Relaxed structures: Fm-3m Al(110) on P63/mmc CaIn2P2(10-10)

6 cells of Al(110) on 1 of CaIn2P2(10-10), with [001] along [1-210]; the film is strained by +3.2% and +1.5% in the plane and −1.4% along its normal. The learned potential PET-MAD placed the film on the substrate, for up to three pairs of terminations. DFT then relaxed up to 6 Å on each side of the interface, with the rest of the substrate held and the rest of the film rigid, and the same atoms of each slab alone.

The interface (Al54Ca14In28P28), relaxed in r2SCAN+rVV10:
124
Lattice="4.0356 0 0 0 17.422 0 0 0 50.4" pbc="T T F"
In 4.032 11.68 6.536
In 0 14.463 6.522
P 2.015 10.34 7.224
P 2.017 15.808 7.213
Ca 4.033 0.169 8.557
Ca 4.033 8.543 8.557
P 2.014 1.776 9.585
P 2.016 6.936 9.58
In 2.015 11.673 9.606
In 2.017 14.475 9.599
In 4.032 2.977 10.674
In 4.035 5.742 10.671
P 4.033 10.515 10.751
P 4.034 15.623 10.75
Ca 2.016 0.076 11.917
Ca 2.015 8.633 11.914
P 0 1.789 13.093
P 0 6.922 13.093
In 0 11.677 13.093
In 0 14.456 13.093
In 2.018 2.966 14.257
In 2.018 5.745 14.257
P 2.018 10.5 14.257
P 2.018 15.633 14.257
Ca 0 0 15.422
Ca 0 8.711 15.422
P 2.018 1.789 16.587
P 2.018 6.922 16.587
In 2.018 11.677 16.587
In 2.018 14.456 16.587
In 0 2.966 17.753
In 0 5.745 17.753
P 0 10.5 17.753
P 0 15.633 17.753
Ca 2.018 0 18.918
Ca 2.018 8.711 18.918
P 0 1.789 20.082
P 0 6.922 20.082
In 0 11.677 20.082
In 0 14.456 20.082
In 2.018 2.966 21.247
In 2.018 5.745 21.247
P 2.018 10.5 21.247
P 2.018 15.633 21.247
Ca 0 0 22.412
Ca 0 8.711 22.412
P 2.018 1.789 23.577
P 2.018 6.922 23.577
In 2.018 11.677 23.577
In 2.018 14.456 23.577
In 0 2.966 24.742
In 0 5.745 24.742
P 0 10.5 24.742
P 0 15.633 24.742
Ca 2.018 8.809 25.934
Ca 2.018 17.326 25.934
P 0 1.759 27.103
P 0 6.956 27.102
In 0 11.695 27.102
In 0 14.443 27.105
In 2.018 2.954 28.16
In 2.018 5.762 28.161
P 2.018 10.576 28.238
P 2.018 15.563 28.241
Ca 0 9.094 29.379
Ca 0 17.047 29.382
P 2.018 1.47 30.472
P 2.018 7.254 30.471
In 0 2.961 31.274
In 0 5.766 31.277
Al 2.018 1.208 32.885
Al 2.018 7.531 32.883
Al 2.018 10.321 32.89
Al 2.018 13.081 32.916
Al 2.018 15.84 32.891
Al 2.018 4.366 33.145
Al 0 2.802 34.218
Al 0 5.935 34.218
Al 0 8.858 34.183
Al 0 11.681 34.239
Al 0 14.48 34.24
Al 0 17.302 34.184
Al 2.018 1.421 35.668
Al 2.018 7.318 35.666
Al 2.018 10.207 35.671
Al 2.018 13.08 35.707
Al 2.018 15.953 35.672
Al 2.018 4.37 35.762
Al 0 8.75 37.05
Al 0 2.887 37.058
Al 0 5.852 37.057
Al 0 11.63 37.059
Al 0 14.53 37.059
Al 0 17.411 37.051
Al 2.018 1.466 38.507
Al 2.018 4.37 38.507
Al 2.018 7.273 38.507
Al 2.018 10.177 38.507
Al 2.018 13.081 38.507
Al 2.018 15.984 38.507
Al 4.033 0.011 39.918
Al 4.033 2.915 39.918
Al 4.033 5.819 39.918
Al 4.033 8.722 39.918
Al 4.033 11.626 39.918
Al 4.033 14.53 39.918
Al 2.016 1.462 41.261
Al 2.016 4.365 41.261
Al 2.016 7.269 41.261
Al 2.016 10.173 41.261
Al 2.016 13.076 41.261
Al 2.016 15.98 41.261
Al 4.034 0.005 42.73
Al 4.034 2.909 42.73
Al 4.034 5.813 42.73
Al 4.034 8.716 42.73
Al 4.034 11.62 42.73
Al 4.034 14.524 42.73
Al 2.016 1.455 43.991
Al 2.016 4.359 43.991
Al 2.016 7.263 43.991
Al 2.016 10.166 43.991
Al 2.016 13.07 43.991
Al 2.016 15.973 43.991

The strained slab of Fm-3m Al(110) alone (Al54), relaxed in r2SCAN+rVV10:
54
Lattice="4.0356 0 0 0 17.422 0 0 0 24" pbc="T T F"
Al 2.02 1.474 6.442
Al 2.02 4.378 6.442
Al 2.02 7.281 6.442
Al 2.02 10.185 6.442
Al 2.02 13.088 6.442
Al 2.02 15.992 6.442
Al 0.002 0.022 7.72
Al 0.002 2.926 7.72
Al 0.002 5.83 7.72
Al 0.002 8.733 7.72
Al 0.002 11.637 7.72
Al 0.002 14.541 7.72
Al 2.02 1.475 9.173
Al 2.02 4.379 9.173
Al 2.02 7.282 9.173
Al 2.02 10.186 9.173
Al 2.02 13.09 9.173
Al 2.02 15.993 9.173
Al 0.002 0.024 10.545
Al 0.002 2.928 10.545
Al 0.002 5.831 10.545
Al 0.002 8.735 10.545
Al 0.002 11.639 10.545
Al 0.002 14.542 10.545
Al 2.02 1.478 11.995
Al 2.02 4.382 11.995
Al 2.02 7.285 11.995
Al 2.02 10.189 11.995
Al 2.02 13.093 11.995
Al 2.02 15.996 11.995
Al 0 0.023 13.407
Al 0 2.927 13.407
Al 0 5.83 13.407
Al 0 8.734 13.407
Al 0 11.638 13.407
Al 0 14.541 13.407
Al 2.019 1.474 14.749
Al 2.019 4.377 14.749
Al 2.019 7.281 14.749
Al 2.019 10.185 14.749
Al 2.019 13.088 14.749
Al 2.019 15.992 14.749
Al 0.001 0.017 16.218
Al 0.001 2.921 16.218
Al 0.001 5.825 16.218
Al 0.001 8.728 16.218
Al 0.001 11.632 16.218
Al 0.001 14.536 16.218
Al 2.019 1.467 17.48
Al 2.019 4.371 17.48
Al 2.019 7.274 17.48
Al 2.019 10.178 17.48
Al 2.019 13.082 17.48
Al 2.019 15.985 17.48
